Relaxed point defects in Hf3Se2S4 (C2/m)

Each is one defect in a periodic cell, named by the atoms that it adds and removes. Nearby atoms may have rearranged, and its site needn't be the most stable one. Unless it was free, the lattice is the bulk crystal's, which may come from another functional.

One S vacancy (Hf18S23Se12, charge +2), loosely relaxed in r2SCAN+rVV10:
53
Lattice="0 -11.0072 0 9.533 -5.5036 0.0858 0.073 0 12.0765" pbc="T T T"
Hf 9.521 -5.517 0.087
Hf 3.149 -1.859 0.144
Hf 6.379 -10.988 0.168
Hf 6.366 -3.675 0.19
S 2.125 -3.763 1.397
S 8.495 -14.62 1.47
S 5.28 -12.831 1.519
S 5.235 -9.182 1.463
S 8.453 -7.337 1.492
Se 8.575 -11.09 1.646
Se 2.14 -10.921 1.612
Se 5.182 -5.53 1.62
Se 1.112 -5.511 4.45
Se 4.279 -10.999 4.497
Se 7.454 -5.499 4.517
S 1.127 -9.18 4.639
S 1.116 -1.826 4.633
S 7.47 -12.833 4.698
S 7.477 -9.185 4.689
S 4.292 -7.332 4.674
S 4.3 -3.681 4.667
Hf 0.041 -11.007 6.037
Hf 0.039 -7.372 6.036
Hf 0.042 -3.636 6.043
Hf 6.393 -14.64 6.108
Hf 6.398 -11.004 6.097
Hf 3.217 -9.136 6.091
Hf 6.399 -7.378 6.094
Hf 3.221 -5.505 6.074
Hf 3.215 -1.872 6.06
S 8.5 -14.686 7.53
S 5.311 -12.825 7.504
S 5.325 -9.182 7.51
S 2.134 -7.323 7.478
S 8.496 -7.329 7.528
S 2.142 -3.676 7.473
Se 2.152 -11.011 7.659
Se 8.514 -11.007 7.71
Se 5.335 -5.509 7.685
Se 4.38 -11.1 10.488
Se 1.157 -5.542 10.496
Se 7.478 -5.494 10.576
S 7.368 -12.847 10.675
S 7.489 -9.203 10.749
S 1.202 -9.124 10.745
S 4.39 -3.557 10.655
S 1.174 -1.812 10.703
S 4.253 -7.341 10.762
Hf 9.37 -12.868 11.938
Hf 3.381 -9.346 11.936
Hf 3.363 -5.299 11.881
Hf 9.598 -9.131 12.131
Hf 6.445 -7.373 12.124

One S vacancy (Hf18S23Se12, charge +1, atomic moments summing to 0.6 μB), relaxed in r2SCAN+rVV10:
53
Lattice="0 -11.0072 0 9.533 -5.5036 0.0858 0.073 0 12.0765" pbc="T T T"
Hf 6.373 -7.381 0.067
Hf 9.526 -5.517 0.103
Hf 3.166 -1.857 0.127
Hf 6.355 -14.66 0.177
Hf 6.366 -11.004 0.151
S 2.121 -3.752 1.414
S 8.491 -14.616 1.468
S 5.28 -12.835 1.541
S 5.242 -9.173 1.467
S 8.454 -7.334 1.509
Se 8.571 -11.075 1.647
Se 2.127 -10.929 1.62
Se 5.184 -5.524 1.615
Se 1.111 -5.51 4.445
Se 4.278 -11 4.498
Se 7.456 -5.501 4.502
S 1.123 -9.185 4.641
S 1.111 -1.826 4.631
S 7.472 -12.836 4.696
S 7.48 -9.184 4.687
S 4.295 -7.332 4.678
S 4.301 -3.686 4.671
Hf 0.042 -7.37 6.034
Hf 0.044 -3.64 6.04
Hf 6.401 -14.648 6.102
Hf 6.401 -11.005 6.091
Hf 3.215 -9.136 6.09
Hf 6.407 -7.372 6.09
Hf 3.214 -5.506 6.076
Hf 9.566 -5.507 6.122
Hf 3.211 -1.872 6.056
S 8.505 -14.683 7.53
S 5.313 -12.83 7.49
S 5.327 -9.178 7.502
S 2.134 -7.327 7.481
S 8.5 -7.336 7.53
S 2.141 -3.677 7.473
Se 2.145 -11.012 7.654
Se 8.514 -11.006 7.707
Se 5.331 -5.511 7.68
Se 4.38 -11.103 10.47
Se 1.148 -5.528 10.489
Se 7.49 -5.505 10.587
S 4.388 -3.562 10.643
S 7.372 -12.85 10.664
S 7.498 -9.201 10.746
S 1.171 -1.811 10.692
S 1.203 -9.125 10.757
S 4.25 -7.342 10.781
Hf 9.369 -12.861 11.938
Hf 3.39 -9.366 11.947
Hf 3.353 -5.288 11.885
Hf 9.604 -9.123 12.148

One Se vacancy (Hf18S24Se11, charge +2), loosely relaxed in r2SCAN+rVV10:
53
Lattice="0 -11.0072 0 9.533 -5.5036 0.0858 0.073 0 12.0765" pbc="T T T"
Hf 9.528 -9.155 0.106
Hf 6.37 -14.632 0.176
Hf 6.37 -7.401 0.188
Hf 3.148 -5.513 0.152
S 5.186 -12.818 1.448
S 5.173 -9.21 1.429
S 2.124 -7.425 1.418
S 2.139 -3.609 1.436
S 8.518 -14.75 1.482
S 8.503 -7.26 1.486
Se 8.469 -11.02 1.681
Se 5.294 -5.511 1.708
Se 4.265 -11.005 4.482
Se 1.096 -5.502 4.46
Se 7.45 -5.5 4.531
S 1.115 -9.188 4.624
S 1.106 -1.823 4.623
S 7.463 -12.835 4.687
S 7.47 -9.183 4.682
S 4.286 -7.33 4.666
S 4.297 -3.682 4.664
Hf 0.043 -11.006 6.04
Hf 6.389 -14.63 6.107
Hf 9.562 -12.882 6.118
Hf 6.395 -11.007 6.093
Hf 3.204 -9.132 6.077
Hf 9.563 -9.132 6.131
Hf 6.391 -7.386 6.088
Hf 3.21 -5.504 6.064
Hf 3.207 -1.876 6.056
S 8.494 -14.689 7.534
S 5.3 -12.817 7.502
S 5.31 -9.192 7.501
S 2.123 -7.322 7.475
S 8.485 -7.323 7.532
S 2.13 -3.68 7.471
Se 2.157 -11.012 7.652
Se 8.511 -11.01 7.711
Se 5.33 -5.507 7.674
Se 4.265 -11.018 10.548
Se 1.163 -5.499 10.527
Se 7.365 -5.514 10.505
S 1.173 -9.237 10.706
S 4.398 -7.219 10.657
S 4.387 -3.789 10.655
S 1.181 -1.776 10.735
S 7.486 -12.868 10.759
S 7.504 -9.166 10.77
Hf 3.363 -8.951 11.887
Hf 3.371 -2.068 11.91
Hf 9.388 -5.506 11.964
Hf 9.6 -12.87 12.146
Hf 6.447 -11.013 12.119

One Se vacancy (Hf18S24Se11, charge +1, atomic moments summing to 0.6 μB), relaxed in r2SCAN+rVV10:
53
Lattice="0 -11.0072 0 9.533 -5.5036 0.0858 0.073 0 12.0765" pbc="T T T"
Hf 0.001 -3.648 0.029
Hf 3.157 -5.511 0.137
Hf 6.369 -14.636 0.165
Hf 6.366 -7.395 0.178
S 5.167 -9.204 1.428
S 2.121 -7.432 1.426
S 2.125 -3.609 1.44
S 8.528 -14.746 1.491
S 5.2 -12.813 1.459
S 8.506 -7.254 1.478
Se 8.464 -11.016 1.682
Se 5.295 -5.51 1.713
Se 1.094 -5.502 4.45
Se 4.258 -11.004 4.466
Se 7.451 -5.5 4.518
S 1.119 -9.193 4.631
S 1.109 -1.821 4.631
S 7.462 -12.834 4.696
S 7.471 -9.187 4.693
S 4.283 -7.333 4.666
S 4.293 -3.68 4.664
Hf 0.036 -7.374 6.029
Hf 0.037 -3.634 6.045
Hf 6.389 -14.641 6.102
Hf 6.375 -11.008 6.093
Hf 3.211 -9.141 6.077
Hf 6.391 -7.377 6.082
Hf 3.205 -5.505 6.06
Hf 9.566 -5.504 6.125
Hf 3.214 -1.868 6.056
S 8.494 -14.683 7.528
S 5.305 -12.831 7.504
S 5.315 -9.18 7.502
S 2.131 -7.33 7.471
S 8.485 -7.331 7.529
S 2.139 -3.674 7.469
Se 2.146 -11.012 7.648
Se 8.497 -11.011 7.697
Se 5.322 -5.508 7.672
Se 1.148 -5.501 10.518
Se 7.373 -5.513 10.512
Se 4.261 -11.026 10.562
S 1.164 -9.223 10.688
S 4.397 -7.222 10.652
S 4.393 -3.789 10.657
S 7.494 -12.855 10.752
S 7.513 -9.187 10.774
S 1.19 -1.773 10.75
Hf 3.354 -8.949 11.881
Hf 3.381 -2.082 11.938
Hf 9.393 -5.496 11.963
Hf 6.439 -11.014 12.131
Hf 9.604 -12.871 12.159

One Hf vacancy (Hf17S24Se12, charge -4), relaxed in r2SCAN+rVV10:
53
Lattice="0 -11.0072 0 9.533 -5.5036 0.0858 0.073 0 12.0765" pbc="T T T"
Hf 0.002 -3.487 0.004
Hf 6.465 -14.707 0.082
Hf 6.366 -11.007 0.137
Hf 6.471 -7.314 0.067
S 5.27 -12.848 1.426
S 5.276 -9.17 1.421
S 2.106 -7.328 1.433
S 2.112 -3.685 1.427
S 8.409 -14.621 1.533
S 8.39 -7.415 1.543
Se 2.165 -11.016 1.62
Se 8.513 -11.009 1.637
Se 5.258 -5.509 1.655
Se 4.252 -11.002 4.461
Se 1.113 -5.499 4.471
Se 7.46 -5.5 4.508
S 1.119 -9.188 4.638
S 1.112 -1.828 4.644
S 7.469 -12.847 4.683
S 7.48 -9.178 4.687
S 4.281 -7.327 4.682
S 4.288 -3.689 4.684
Hf 6.39 -11.011 6.047
Hf 0.043 -7.371 6.022
Hf 0.037 0 6.038
Hf 6.393 -14.655 6.105
Hf 3.221 -9.152 6.072
Hf 9.565 -9.14 6.14
Hf 6.387 -7.359 6.09
Hf 3.217 -5.5 6.116
Hf 3.216 -1.858 6.058
S 8.496 -14.682 7.519
S 5.321 -12.823 7.478
S 5.328 -9.184 7.481
S 2.128 -7.333 7.476
S 8.489 -7.324 7.525
S 2.139 -3.665 7.48
Se 2.148 -11.013 7.653
Se 8.495 -11.012 7.691
Se 5.356 -5.509 7.702
Se 4.358 -11.008 10.511
Se 1.103 -5.503 10.53
Se 7.444 -5.502 10.54
S 1.218 -9.097 10.614
S 1.196 -1.897 10.627
S 7.492 -12.835 10.73
S 7.5 -9.182 10.724
S 4.334 -7.347 10.736
S 4.339 -3.666 10.729
Hf 3.254 -5.507 12.025
Hf 3.137 -9.2 12.093
Hf 3.142 -1.81 12.077
Hf 9.604 -13.029 12.155

One Hf vacancy (Hf17S24Se12, charge -2, atomic moments summing to 1.3 μB), relaxed in r2SCAN+rVV10:
53
Lattice="0 -11.0072 0 9.533 -5.5036 0.0858 0.073 0 12.0765" pbc="T T T"
Hf 0.002 -3.529 0.007
Hf 6.373 -11.002 0.101
Hf 6.41 -14.626 0.201
Hf 6.415 -7.388 0.197
S 2.121 -7.337 1.406
S 2.129 -3.665 1.404
S 8.423 -14.656 1.509
S 5.203 -12.788 1.463
Se 2.13 -11.006 1.509
S 5.213 -9.231 1.46
S 8.418 -7.362 1.506
Se 8.503 -11.004 1.65
Se 5.241 -5.51 1.694
Se 4.258 -11.006 4.484
Se 1.104 -5.5 4.475
Se 7.455 -5.503 4.521
S 1.122 -9.189 4.632
S 1.112 -1.826 4.634
S 7.468 -12.835 4.688
S 7.477 -9.185 4.688
S 4.288 -7.328 4.669
S 4.296 -3.685 4.669
Hf 0.043 -11.008 6.038
Hf 6.392 -14.639 6.098
Hf 9.568 -12.885 6.114
Hf 6.394 -11.007 6.081
Hf 3.21 -9.132 6.08
Hf 9.567 -9.131 6.134
Hf 6.392 -7.378 6.082
Hf 3.226 -5.505 6.081
Hf 3.209 -1.875 6.064
S 8.492 -14.692 7.524
S 5.309 -12.822 7.487
S 5.317 -9.19 7.488
S 2.127 -7.321 7.47
S 8.482 -7.318 7.526
S 2.137 -3.684 7.47
Se 2.159 -11.009 7.647
Se 8.511 -11.012 7.695
Se 5.356 -5.507 7.688
Se 4.371 -11.004 10.476
Se 1.112 -5.51 10.517
S 1.189 -9.151 10.654
S 4.398 -7.284 10.697
Se 7.482 -5.509 10.65
S 4.407 -3.726 10.695
S 1.185 -1.86 10.652
S 7.477 -12.855 10.755
S 7.485 -9.173 10.752
Hf 3.193 -9.122 11.964
Hf 3.198 -1.892 11.959
Hf 3.245 -5.513 12.061
Hf 9.604 -12.986 12.153

One Hf vacancy (Hf17S24Se12, charge -3, atomic moments summing to 0.6 μB), loosely relaxed in r2SCAN+rVV10:
53
Lattice="0 -11.0072 0 9.533 -5.5036 0.0858 0.073 0 12.0765" pbc="T T T"
Hf 0.002 -3.516 0.027
Hf 6.462 -14.673 0.123
Hf 6.347 -11 0.116
Hf 6.472 -7.339 0.135
S 5.237 -12.828 1.437
S 5.242 -9.196 1.431
S 2.11 -7.333 1.414
S 2.123 -3.679 1.426
S 8.424 -14.61 1.535
Se 2.12 -11.011 1.558
Se 8.5 -11.015 1.634
S 8.416 -7.41 1.561
Se 5.262 -5.505 1.666
Se 4.263 -11.005 4.469
Se 1.105 -5.501 4.458
Se 7.457 -5.5 4.508
S 1.117 -9.185 4.636
S 1.11 -1.829 4.642
S 7.469 -12.838 4.689
S 7.478 -9.183 4.692
S 4.287 -7.328 4.679
S 4.294 -3.687 4.678
Hf 0.04 -7.367 6.025
Hf 0.036 -0.001 6.038
Hf 6.397 -14.649 6.102
Hf 6.393 -11.01 6.069
Hf 3.213 -9.147 6.072
Hf 6.396 -7.366 6.09
Hf 3.212 -5.502 6.093
Hf 0.036 -3.641 6.051
Hf 3.213 -1.862 6.06
S 8.499 -14.681 7.521
S 5.314 -12.827 7.485
S 5.322 -9.183 7.484
S 2.13 -7.331 7.471
S 8.492 -7.328 7.527
S 2.14 -3.672 7.473
Se 2.149 -11.012 7.652
Se 8.501 -11.011 7.701
Se 5.344 -5.507 7.69
Se 4.348 -11.01 10.491
Se 1.108 -5.5 10.526
S 1.194 -9.105 10.6
Se 7.489 -5.504 10.604
S 1.186 -1.904 10.626
S 7.488 -12.833 10.734
S 7.501 -9.185 10.747
S 4.367 -7.319 10.731
S 4.373 -3.687 10.725
Hf 3.14 -9.178 12.025
Hf 0.076 -7.495 12.048
Hf 3.26 -5.514 12.045
Hf 3.15 -1.84 12.037

One Hf vacancy (Hf17S24Se12, charge -1, atomic moments summing to 1.9 μB), loosely relaxed in r2SCAN+rVV10:
53
Lattice="0 -11.0072 0 9.533 -5.5036 0.0858 0.073 0 12.0765" pbc="T T T"
Hf 6.386 -14.637 0.114
Hf 6.36 -10.999 0.071
Hf 9.518 -9.049 0.209
Hf 6.409 -7.392 0.203
S 8.467 -14.72 1.383
S 2.084 -7.35 1.378
S 5.247 -12.812 1.472
Se 2.055 -11.002 1.482
S 5.191 -9.231 1.454
S 2.154 -3.691 1.454
S 8.385 -7.418 1.604
Se 8.487 -11.08 1.653
Se 5.255 -5.483 1.682
Se 4.265 -11.006 4.478
Se 1.112 -5.502 4.466
Se 7.462 -5.497 4.514
S 1.116 -9.183 4.631
S 1.106 -1.831 4.635
S 7.466 -12.844 4.686
S 7.476 -9.182 4.688
S 4.286 -7.329 4.675
S 4.297 -3.684 4.673
Hf 0.042 -11.008 6.038
Hf 6.394 -14.646 6.103
Hf 9.567 -12.874 6.115
Hf 6.399 -11.009 6.08
Hf 3.205 -9.14 6.082
Hf 9.568 -9.142 6.132
Hf 6.398 -7.371 6.08
Hf 3.223 -5.502 6.082
Hf 3.209 -1.869 6.058
S 8.498 -14.686 7.524
S 5.309 -12.824 7.484
S 5.32 -9.188 7.482
S 2.129 -7.323 7.469
S 8.488 -7.324 7.527
S 2.138 -3.675 7.472
Se 2.152 -11.016 7.653
Se 8.503 -11.012 7.705
Se 5.35 -5.508 7.694
Se 4.355 -11.031 10.483
Se 1.124 -5.435 10.51
S 1.223 -9.096 10.557
S 7.454 -12.825 10.706
S 4.419 -7.284 10.705
Se 7.555 -5.513 10.677
S 4.362 -3.702 10.686
S 7.524 -9.162 10.781
S 1.142 -1.795 10.777
Hf 3.199 -9.12 11.958
Hf 0.089 -7.465 11.951
Hf 3.222 -1.878 12.046
Hf 3.253 -5.515 12.09

One interstitial S atom (Hf18S25Se12, charge -2), relaxed in r2SCAN+rVV10:
55
Lattice="0 -11.0072 0 9.533 -5.5036 0.0858 0.073 0 12.0765" pbc="T T T"
Hf 6.376 -11.02 0.149
Hf 3.165 -9.116 0.103
Hf 9.513 -5.504 0.133
Hf 0.018 -3.645 0.135
Hf 3.185 -1.847 0.067
Hf 6.352 -14.664 0.171
Hf 9.529 -12.869 0.179
Hf 3.171 -5.493 0.171
S 5.361 -9.045 1.293
S 8.286 -7.318 1.32
S 5.273 -12.829 1.534
Se 5.384 -5.661 1.523
S 2.116 -3.648 1.538
S 8.467 -14.7 1.595
S 2.086 -7.345 1.564
Se 2.099 -11.005 1.654
Se 8.472 -11.022 1.809
Se 4.276 -11.013 4.339
Se 1.125 -5.485 4.41
S 1.097 -9.155 4.515
S 1.125 -1.827 4.51
S 7.47 -12.847 4.605
S 4.298 -3.688 4.552
Se 7.36 -5.654 4.651
S 7.402 -9.031 4.83
S 4.461 -7.307 4.831
Hf 0.051 -10.994 5.907
Hf 3.202 -9.14 5.928
Hf 6.398 -14.651 6.006
Hf 6.393 -11.005 5.972
Hf 0.038 -7.352 5.976
Hf 3.237 -5.496 6.018
Hf 0.047 -3.611 5.968
Hf 3.228 -1.863 5.953
Hf 6.397 -7.414 6.707
S 8.514 -14.664 7.432
S 5.3 -12.823 7.395
S 5.106 -9.504 7.424
S 2.121 -7.336 7.39
S 2.154 -3.637 7.395
Se 2.146 -10.996 7.535
S 8.817 -7.286 7.523
Se 8.502 -11.01 7.63
Se 5.195 -5.218 7.718
S 6.401 -7.673 9.117
Se 7.617 -5.211 10.518
Se 4.324 -11.007 10.584
Se 1.143 -5.505 10.595
S 1.146 -9.159 10.745
S 3.997 -7.277 10.709
S 1.162 -1.837 10.746
S 7.525 -12.838 10.826
S 7.73 -9.498 10.775
S 4.322 -3.671 10.802
Hf 6.428 -7.415 11.523

One interstitial S atom (Hf18S25Se12, charge -1, atomic moments summing to 0.7 μB), relaxed in r2SCAN+rVV10:
55
Lattice="0 -11.0072 0 9.533 -5.5036 0.0858 0.073 0 12.0765" pbc="T T T"
Hf 9.431 -16.349 0.134
Hf 9.427 -12.716 0.134
Hf 6.26 -10.89 0.105
Hf 3.062 -8.972 0.09
Hf 6.26 -14.517 0.165
Hf 9.474 -8.992 0.159
Hf 3.089 -5.339 0.155
S 5.27 -8.915 1.289
S 8.211 -7.183 1.312
S 5.172 -12.672 1.492
S 1.99 -7.196 1.52
Se 5.284 -5.497 1.55
S 2.009 -3.491 1.497
S 8.381 -14.547 1.577
Se 2.027 -10.874 1.637
Se 8.379 -10.854 1.742
Se 4.36 -11.147 4.375
Se 1.2 -5.642 4.419
S 1.216 -1.974 4.542
S 7.571 -13.005 4.626
S 1.199 -9.308 4.561
S 4.392 -3.839 4.601
Se 7.451 -5.793 4.659
S 7.5 -9.193 4.827
S 4.545 -7.462 4.836
Hf 0.147 -0.149 5.933
Hf 6.493 -11.165 5.979
Hf 3.298 -9.295 5.971
Hf 0.135 -7.51 6.012
Hf 3.3 -5.656 6.021
Hf 0.135 -3.772 5.984
Hf 6.508 -3.779 6.04
Hf 3.323 -2.015 5.991
Hf 6.491 -7.552 6.642
S 5.398 -12.973 7.427
S 2.215 -7.484 7.424
S 2.248 -3.797 7.411
S 8.606 -14.823 7.463
S 5.261 -9.625 7.457
Se 8.591 -11.161 7.644
Se 2.237 -11.141 7.568
S 8.876 -7.462 7.551
Se 5.284 -5.402 7.753
S 6.393 -7.597 9.171
Se 7.509 -5.072 10.524
Se 4.229 -10.852 10.552
Se 1.055 -5.362 10.569
S 7.595 -9.306 10.68
S 1.061 -9.024 10.717
S 3.935 -7.116 10.701
S 1.064 -1.676 10.707
S 7.426 -12.695 10.794
S 4.241 -3.54 10.77
Hf 6.333 -7.245 11.613
Hf 3.161 -12.717 12.089

One interstitial Se atom (Hf18S24Se13, charge -2), loosely relaxed in r2SCAN+rVV10:
55
Lattice="0 -11.0072 0 9.533 -5.5036 0.0858 0.073 0 12.0765" pbc="T T T"
Hf 3.2 -12.851 0.072
Hf 3.166 -9.11 0.122
Hf 0.007 -7.366 0.113
Hf 9.529 -5.503 0.14
Hf 6.362 -14.668 0.185
Hf 6.387 -11.025 0.187
Hf 3.182 -5.488 0.202
Hf 0.046 -3.643 0.193
S 5.355 -9.059 1.35
S 8.314 -7.308 1.375
S 8.472 -14.708 1.603
S 5.276 -12.842 1.551
S 2.095 -7.344 1.588
Se 5.392 -5.648 1.565
S 2.147 -3.643 1.573
Se 2.108 -11.005 1.66
Se 8.488 -11.039 1.841
Se 4.259 -11.023 4.304
Se 1.116 -5.482 4.4
S 1.066 -9.139 4.478
S 4.291 -3.687 4.546
S 1.121 -1.821 4.482
S 7.462 -12.852 4.589
Se 7.357 -5.627 4.616
S 7.402 -9.036 4.771
S 4.431 -7.295 4.772
Hf 0.052 -10.981 5.88
Hf 6.383 -11.002 5.934
Hf 3.174 -9.133 5.871
Hf 0.045 -3.597 5.941
Hf 3.217 -1.851 5.931
Hf 6.386 -14.642 6.002
Hf 3.227 -5.487 6.008
Hf 9.555 -12.844 6.056
Hf 6.384 -7.41 6.578
S 5.077 -9.491 7.343
S 8.508 -14.661 7.42
S 5.287 -12.81 7.376
S 2.113 -7.339 7.369
S 2.143 -3.628 7.377
Se 2.135 -10.98 7.512
S 8.785 -7.269 7.47
Se 8.481 -10.989 7.608
Se 5.202 -5.245 7.7
Se 6.41 -7.829 9.122
Se 7.608 -5.241 10.542
Se 4.341 -10.996 10.604
Se 1.159 -5.501 10.63
S 1.157 -9.158 10.756
S 4.022 -7.268 10.751
S 4.33 -3.674 10.815
S 1.166 -1.845 10.765
S 7.535 -12.838 10.852
S 7.759 -9.499 10.858
Hf 6.437 -7.417 11.65

One interstitial Se atom (Hf18S24Se13, charge -1, atomic moments summing to 0.7 μB), loosely relaxed in r2SCAN+rVV10:
55
Lattice="0 -11.0072 0 9.533 -5.5036 0.0858 0.073 0 12.0765" pbc="T T T"
Hf 0.007 -10.906 0.047
Hf 3.164 -9.029 0.113
Hf 0.017 -7.27 0.08
Hf 6.383 -14.574 0.152
Hf 6.391 -10.956 0.16
Hf 3.19 -5.386 0.198
Hf 0.082 -3.54 0.172
S 5.355 -9.003 1.366
S 8.354 -7.221 1.4
S 5.286 -12.744 1.514
S 8.482 -14.612 1.579
Se 2.125 -10.929 1.639
S 2.102 -7.256 1.563
Se 5.389 -5.523 1.589
S 2.155 -3.53 1.554
Se 8.493 -10.934 1.796
Se 4.249 -11.114 4.314
Se 1.101 -5.566 4.413
S 1.043 -9.229 4.488
S 1.099 -1.902 4.524
S 7.457 -12.944 4.59
Se 7.355 -5.697 4.608
S 4.291 -3.772 4.588
S 4.408 -7.367 4.742
S 7.416 -9.14 4.756
Hf 3.158 -9.213 5.848
Hf 6.381 -11.101 5.927
Hf 0.036 -0.056 5.909
Hf 3.207 -5.576 6.019
Hf 0.036 -3.693 5.971
Hf 6.395 -3.715 6.031
Hf 3.211 -1.933 5.957
Hf 9.547 -12.928 6.067
Hf 6.384 -7.495 6.5
S 5.101 -9.524 7.31
S 8.5 -14.742 7.447
S 5.289 -12.891 7.396
S 2.107 -7.429 7.371
S 2.141 -3.717 7.397
Se 2.135 -11.05 7.522
S 8.714 -7.364 7.508
Se 8.463 -11.079 7.621
Se 5.229 -5.409 7.718
Se 6.328 -7.987 9.292
Se 7.591 -5.21 10.538
Se 4.361 -10.895 10.578
Se 1.163 -5.408 10.612
S 1.166 -9.073 10.734
S 1.173 -1.75 10.739
S 7.546 -12.748 10.817
S 7.773 -9.367 10.795
S 4.043 -7.154 10.75
S 4.346 -3.601 10.79
Hf 6.441 -7.316 11.779
Hf 3.287 -12.763 12.1

One interstitial Hf atom (Hf19S24Se12, charge +4), loosely relaxed in r2SCAN+rVV10:
55
Lattice="0 -11.0072 0 9.533 -5.5036 0.0858 0.073 0 12.0765" pbc="T T T"
Hf 0.091 -11.019 0.046
Hf 3.152 -5.455 0.034
Hf 0.084 -3.65 0.031
Hf 6.334 -14.588 0.088
Hf 6.341 -11.069 0.073
Hf 3.165 -9.202 0.068
Hf 6.371 -7.36 0.406
S 8.46 -14.709 1.45
S 2.143 -7.326 1.393
S 2.143 -3.66 1.426
S 5.243 -12.83 1.452
S 5.277 -9.244 1.522
Se 2.162 -11.044 1.627
Se 8.47 -10.991 1.634
S 8.531 -7.35 1.559
Se 5.257 -5.447 1.695
Se 1.058 -5.538 4.432
Se 7.492 -5.437 4.45
Se 4.285 -10.97 4.523
S 1.086 -9.156 4.643
S 7.483 -9.234 4.621
S 4.212 -7.345 4.584
S 7.502 -12.831 4.693
S 4.299 -3.691 4.689
S 1.059 -1.821 4.667
Hf 6.382 -7.364 5.734
Hf 0.056 -10.95 6.035
Hf 3.143 -5.51 6.004
Hf 0.064 -3.703 5.999
Hf 6.413 -14.594 6.078
Hf 6.424 -11.072 6.065
Hf 3.132 -9.135 6.056
Hf 3.195 -1.86 6.066
Hf 9.566 -12.869 6.222
S 2.125 -3.7 7.447
S 5.313 -12.83 7.493
S 5.35 -9.097 7.496
S 2.152 -7.317 7.496
S 8.378 -7.339 7.502
S 8.473 -14.697 7.561
Se 5.331 -5.548 7.634
Se 2.134 -10.987 7.666
Se 8.485 -10.985 7.736
Hf 6.412 -7.479 9.116
Se 4.342 -10.988 10.495
Se 1.153 -5.492 10.475
Se 7.493 -5.555 10.597
S 1.128 -1.835 10.644
S 7.502 -12.839 10.723
S 1.18 -9.211 10.682
S 7.479 -9.104 10.727
S 4.437 -7.353 10.717
S 4.357 -3.703 10.667
Hf 3.255 -1.873 11.992
Hf 0.09 -7.377 12.054

One interstitial Hf atom (Hf19S24Se12, charge +3, atomic moments summing to 0.6 μB), relaxed in r2SCAN+rVV10:
55
Lattice="0 -11.0072 0 9.533 -5.5036 0.0858 0.073 0 12.0765" pbc="T T T"
Hf 0.072 -11.019 0.045
Hf 3.161 -5.457 0.031
Hf 0.067 -3.646 0.018
Hf 6.335 -14.595 0.092
Hf 6.35 -11.062 0.062
Hf 3.165 -9.193 0.063
Hf 6.38 -7.359 0.287
S 2.138 -7.322 1.393
S 2.139 -3.649 1.415
S 8.462 -14.695 1.452
S 5.25 -12.825 1.452
S 5.289 -9.219 1.487
S 8.519 -7.342 1.541
Se 2.154 -11.051 1.616
Se 8.475 -10.999 1.63
Se 5.277 -5.467 1.679
Se 1.061 -5.543 4.449
Se 4.281 -10.982 4.521
Se 7.474 -5.461 4.479
S 1.089 -9.159 4.644
S 7.473 -9.22 4.641
S 4.229 -7.346 4.614
S 7.497 -12.833 4.697
S 4.294 -3.686 4.686
S 1.072 -1.825 4.672
Hf 6.378 -7.371 5.848
Hf 0.052 -10.961 6.036
Hf 3.151 -5.505 6.018
Hf 0.051 -3.693 6.009
Hf 6.402 -14.6 6.083
Hf 6.416 -11.065 6.069
Hf 3.139 -9.141 6.057
Hf 3.205 -1.868 6.08
Hf 9.558 -12.877 6.216
S 5.315 -12.83 7.503
S 5.336 -9.138 7.521
S 2.149 -7.318 7.494
S 8.418 -7.343 7.53
S 2.123 -3.693 7.457
S 8.465 -14.705 7.56
Se 2.137 -10.997 7.665
Se 8.484 -10.993 7.736
Se 5.319 -5.516 7.654
Hf 6.408 -7.473 9.127
Se 4.344 -10.982 10.488
Se 1.155 -5.493 10.474
Se 7.503 -5.502 10.56
S 1.136 -1.827 10.645
S 7.503 -12.844 10.719
S 1.178 -9.214 10.677
S 7.503 -9.142 10.701
S 4.397 -7.34 10.695
S 4.362 -3.7 10.663
Hf 0.091 -7.374 12.039
Hf 3.267 -1.872 11.995

S in place of one Hf atom (Hf17S25Se12, charge -2), loosely relaxed in r2SCAN+rVV10:
54
Lattice="0 -11.0072 0 9.533 -5.5036 0.0858 0.073 0 12.0765" pbc="T T T"
Hf 9.497 -12.957 0.123
Hf 6.399 -10.967 0.116
Hf 6.454 -14.654 0.188
S 9.504 -6.195 0.602
S 2.135 -3.606 1.335
S 5.213 -12.786 1.393
S 5.181 -9.196 1.435
S 2.106 -7.355 1.437
Se 2.062 -11.224 1.533
Se 8.541 -10.88 1.586
S 8.371 -14.468 1.654
Se 5.234 -5.521 1.669
S 8.345 -7.462 1.771
Se 4.263 -10.989 4.463
Se 1.094 -5.492 4.452
Se 7.445 -5.483 4.523
S 1.103 -9.174 4.625
S 1.091 -1.815 4.641
S 7.453 -12.819 4.698
S 7.456 -9.17 4.683
S 4.284 -7.322 4.662
S 4.292 -3.674 4.655
Hf 3.205 -1.86 6.04
Hf 9.561 -16.491 6.139
Hf 6.374 -14.63 6.1
Hf 9.56 -12.862 6.11
Hf 6.377 -10.991 6.084
Hf 3.197 -9.128 6.059
Hf 9.556 -9.138 6.127
Hf 6.386 -7.357 6.088
Hf 3.214 -5.496 6.068
S 2.129 -3.666 7.434
S 8.48 -14.664 7.525
S 5.296 -12.809 7.485
S 5.301 -9.168 7.482
S 2.124 -7.314 7.462
S 8.479 -7.314 7.522
Se 2.152 -10.998 7.635
Se 8.489 -11.006 7.702
Se 5.33 -5.501 7.686
S 1.469 -2.106 10.244
Se 4.394 -10.938 10.458
Se 1.084 -5.484 10.529
S 1.112 -9.164 10.683
S 7.513 -9.103 10.741
S 4.285 -7.344 10.699
Se 7.509 -5.548 10.704
S 4.462 -3.812 10.682
S 7.489 -12.828 10.758
Hf 3.306 -1.93 11.777
Hf 3.085 -9.17 12.004
Hf 0.134 -3.325 11.961
Hf 6.334 -7.32 12.104
Hf 3.164 -5.499 12.066
